Relaxed structures: Fddd TiGe2(111) on Fddd TiSi2(111)

1 cell of TiGe2(111) on 1 of TiSi2(111), with [1-10] along [1-10]; the film is strained by −3.0% and −4.4% in the plane and +2.3% along its normal. The learned potential PET-MAD placed the film on the substrate, for up to three pairs of terminations. DFT then relaxed up to 6 Å on each side of the interface, with the rest of the substrate held and the rest of the film rigid, and the same atoms of each slab alone.

The interface (12 Ge, 16 Si and 14 Ti atoms), relaxed in r2SCAN+rVV10:
42
Lattice="4.7565 0 0 1.1995 4.729 0 0 0 40.32" pbc="T T F"
Si 3.594 3.969 7.303
Si 4.891 2.034 7.882
Ti 1.262 4.309 8.226
Ti 2.436 1.538 9.027
Si 3.681 3.755 9.638
Si 4.845 0.939 10.368
Si 1.218 3.168 10.64
Si 2.374 0.415 11.614
Ti 3.631 2.582 11.924
Ti 1.241 4.511 12.831
Si 1.262 1.989 13.155
Si 3.64 3.903 14.084
Si 3.578 1.402 14.365
Si 1.2 3.315 15.294
Ti 1.22 0.793 15.618
Ti 3.591 2.708 16.538
Si 3.618 0.183 16.868
Si 1.241 2.097 17.798
Si 2.367 4.337 18.06
Si 3.56 1.508 18.973
Ti 4.773 3.727 19.329
Ti 1.188 0.892 20.246
Si 2.418 3.09 20.507
Si 3.568 0.339 21.49
Ge 4.756 2.55 21.822
Ge 2.362 4.408 22.707
Ti 2.391 1.892 23.145
Ti 4.708 3.82 24.075
Ge 4.76 1.284 24.412
Ge 2.333 3.227 25.373
Ge 2.369 0.69 25.757
Ge 4.71 2.592 26.693
Ti 4.737 0.078 27.094
Ti 2.295 1.974 28.012
Ge 3.523 4.178 28.353
Ge 4.639 1.374 29.346
Ge 1.156 3.543 29.744
Ge 2.274 0.775 30.578
Ti 3.502 2.972 31.077
Ti 4.671 0.195 31.918
Ge 1.013 2.476 32.421
Ge 2.371 0.393 33.081

The slab of Fddd TiSi2(111) alone (16 Si and 8 Ti atoms), relaxed in r2SCAN+rVV10:
24
Lattice="4.7565 0 0 1.1995 4.729 0 0 0 26.88" pbc="T T F"
Si 3.594 3.969 6.518
Si 4.891 2.034 7.096
Ti 1.262 4.309 7.441
Ti 2.436 1.538 8.241
Si 3.681 3.755 8.852
Si 4.845 0.939 9.583
Si 1.218 3.168 9.855
Si 2.374 0.415 10.829
Ti 3.631 2.582 11.139
Ti 1.241 4.511 12.045
Si 1.262 1.989 12.369
Si 3.64 3.903 13.299
Si 3.578 1.402 13.579
Si 1.2 3.315 14.508
Ti 1.22 0.793 14.833
Ti 3.571 2.711 15.755
Si 3.618 0.168 16.057
Si 1.247 2.133 17.031
Si 2.373 4.351 17.303
Si 3.58 1.533 18.072
Ti 4.779 3.75 18.672
Ti 1.2 0.97 19.451
Si 2.359 3.23 19.755
Si 3.635 1.304 20.418

The strained slab of Fddd TiGe2(111) alone (12 Ge and 6 Ti atoms), relaxed in r2SCAN+rVV10:
18
Lattice="4.7565 0 0 1.1995 4.729 0 0 0 25.6" pbc="T T F"
Ge 4.649 1.623 7.24
Ge 2.441 4.272 7.897
Ti 2.355 1.829 8.435
Ti 4.732 3.79 9.256
Ge 4.75 1.25 9.735
Ge 2.33 3.217 10.597
Ge 2.37 0.656 10.994
Ge 4.716 2.571 11.984
Ti 4.745 0.043 12.34
Ti 2.294 1.927 13.274
Ge 3.522 4.13 13.615
Ge 4.638 1.327 14.608
Ge 1.155 3.496 15.005
Ge 2.273 0.727 15.839
Ti 3.501 2.924 16.338
Ti 4.67 0.148 17.179
Ge 1.012 2.429 17.682
Ge 2.37 0.345 18.342
